Relaxed structures: Ti4In2C

Films of Ti4In2C with (001) faces were cut to different thicknesses. Each has the bulk's composition, and bare surfaces. Indices refer to the conventional cell of the ordered crystal (I41/amd). The in-plane lattice was held at the bulk's, and all atoms relaxed.

Ti4In2C (I41/amd), relaxed in PBEsol:
{"group": "I4_1/amd", "origin": 2, "cell": {"a": 4.178, "c": 25.492}, "sites": [["C", "4b", 0, 0.25, 0.375], ["In", "8e", 0, 0.25, 0.7944], ["Ti", "8e", 0, 0.25, 0.1272], ["Ti", "8e", 0, 0.25, 0.2923]]}

Ti4In2C (I41/amd), relaxed in r2SCAN+rVV10:
{"group": "I4_1/amd", "origin": 2, "cell": {"a": 4.192, "c": 25.728}, "sites": [["C", "4a", 0, 0.25, 0.875], ["In", "8e", 0, 0.25, 0.2942], ["Ti", "8e", 0, 0.25, 0.1229], ["Ti", "8e", 0, 0.25, 0.7922]]}

The (001) surface of Ti4In2C (I41/amd), 6.4 Å film, relaxed in r2SCAN:
7
Lattice="4.2025 0 0 0 4.2025 0 0 0 17.2187" pbc="T T F"
In 0 2.101 6.488
Ti 2.101 0 6.571
Ti 0 0 8.609
C 2.101 0 8.609
Ti 2.101 2.101 8.609
Ti 2.101 0 10.648
In 0 2.101 10.73

The (001) surface of Ti4In2C (I41/amd), 6.4 Å film, relaxed in PBEsol:
7
Lattice="4.178 0 0 0 4.178 0 0 0 17.2187" pbc="T T F"
In 0 2.089 6.524
Ti 2.089 0 6.584
Ti 0 0 8.609
C 2.089 0 8.609
Ti 2.089 2.089 8.609
Ti 2.089 0 10.635
In 0 2.089 10.694

The (001) surface of Ti4In2C (I41/amd), 6.4 Å film, relaxed in r2SCAN+rVV10:
7
Lattice="4.1922 0 0 0 4.1922 0 0 0 17.2187" pbc="T T F"
In 0 2.096 6.495
Ti 2.096 0 6.569
Ti 0 0 8.609
C 2.096 0 8.609
Ti 2.096 2.096 8.609
Ti 2.096 0 10.65
In 0 2.096 10.724

The (001) surface of Ti4In2C (I41/amd), 12.7 Å film, relaxed in r2SCAN:
14
Lattice="4.2025 0 0 0 4.2025 0 0 0 23.593" pbc="T T F"
In 0 2.101 6.429
Ti 2.101 0 6.527
Ti 2.101 2.101 8.535
Ti 0 0 8.594
C 2.101 0 8.58
Ti 2.101 0 10.684
In 0 2.101 10.651
Ti 0 0 12.909
In 2.101 2.101 12.942
C 0 0 15.013
Ti 2.101 0 14.999
Ti 0 2.101 15.058
Ti 0 0 17.066
In 2.101 2.101 17.164

The (001) surface of Ti4In2C (I41/amd), 12.7 Å film, relaxed in PBEsol:
14
Lattice="4.178 0 0 0 4.178 0 0 0 23.593" pbc="T T F"
In 0 2.089 6.508
Ti 2.089 0 6.584
Ti 0 0 8.64
C 2.089 0 8.625
Ti 2.089 2.089 8.575
Ti 2.089 0 10.707
In 0 2.089 10.662
Ti 0 0 12.886
In 2.089 2.089 12.93
C 0 0 14.968
Ti 2.089 0 14.953
Ti 0 2.089 15.018
Ti 0 0 17.009
In 2.089 2.089 17.085

The (001) surface of Ti4In2C (I41/amd), 12.7 Å film, relaxed in r2SCAN+rVV10:
14
Lattice="4.1922 0 0 0 4.1922 0 0 0 23.593" pbc="T T F"
In 0 2.096 6.449
Ti 2.096 0 6.536
Ti 2.096 2.096 8.548
Ti 0 0 8.608
C 2.096 0 8.59
Ti 2.096 0 10.695
In 0 2.096 10.657
Ti 0 0 12.898
In 2.096 2.096 12.936
C 0 0 15.003
Ti 2.096 0 14.985
Ti 0 2.096 15.045
Ti 0 0 17.057
In 2.096 2.096 17.144

The (001) surface of Ti4In2C (I41/amd), 19.1 Å film, relaxed in r2SCAN:
21
Lattice="4.2025 0 0 0 4.2025 0 0 0 29.9672" pbc="T T F"
In 0 2.101 6.382
Ti 2.101 0 6.484
Ti 0 0 8.549
C 2.101 0 8.541
Ti 2.101 2.101 8.489
Ti 2.101 0 10.648
In 0 2.101 10.607
Ti 0 0 12.857
In 2.101 2.101 12.896
Ti 2.101 0 14.932
C 0 0 14.984
Ti 0 2.101 15.035
Ti 0 0 17.11
In 2.101 2.101 17.071
Ti 0 2.101 19.32
In 2.101 0 19.36
Ti 0 0 21.418
C 0 2.101 21.426
Ti 2.101 2.101 21.478
Ti 0 2.101 23.483
In 2.101 0 23.585

The (001) surface of Ti4In2C (I41/amd), 19.1 Å film, relaxed in PBEsol:
21
Lattice="4.178 0 0 0 4.178 0 0 0 29.9672" pbc="T T F"
In 0 2.089 6.504
Ti 2.089 0 6.584
Ti 0 0 8.637
C 2.089 0 8.628
Ti 2.089 2.089 8.571
Ti 2.089 0 10.712
In 0 2.089 10.661
Ti 0 0 12.882
In 2.089 2.089 12.927
Ti 2.089 0 14.927
C 0 0 14.984
Ti 0 2.089 15.04
In 2.089 2.089 17.04
Ti 0 0 17.085
In 2.089 0 19.306
Ti 0 2.089 19.255
Ti 0 0 21.33
C 0 2.089 21.339
Ti 2.089 2.089 21.396
Ti 0 2.089 23.383
In 2.089 0 23.463

The (001) surface of Ti4In2C (I41/amd), 19.1 Å film, relaxed in r2SCAN+rVV10:
21
Lattice="4.1922 0 0 0 4.1922 0 0 0 29.9672" pbc="T T F"
In 0 2.096 6.416
Ti 2.096 0 6.506
Ti 2.096 2.096 8.515
Ti 0 0 8.577
C 2.096 0 8.564
In 0 2.096 10.625
Ti 2.096 0 10.672
Ti 0 0 12.859
In 2.096 2.096 12.904
Ti 2.096 0 14.931
C 0 0 14.984
Ti 0 2.096 15.036
Ti 0 0 17.108
In 2.096 2.096 17.063
In 2.096 0 19.342
Ti 0 2.096 19.296
Ti 0 0 21.391
C 0 2.096 21.403
Ti 2.096 2.096 21.452
Ti 0 2.096 23.461
In 2.096 0 23.551
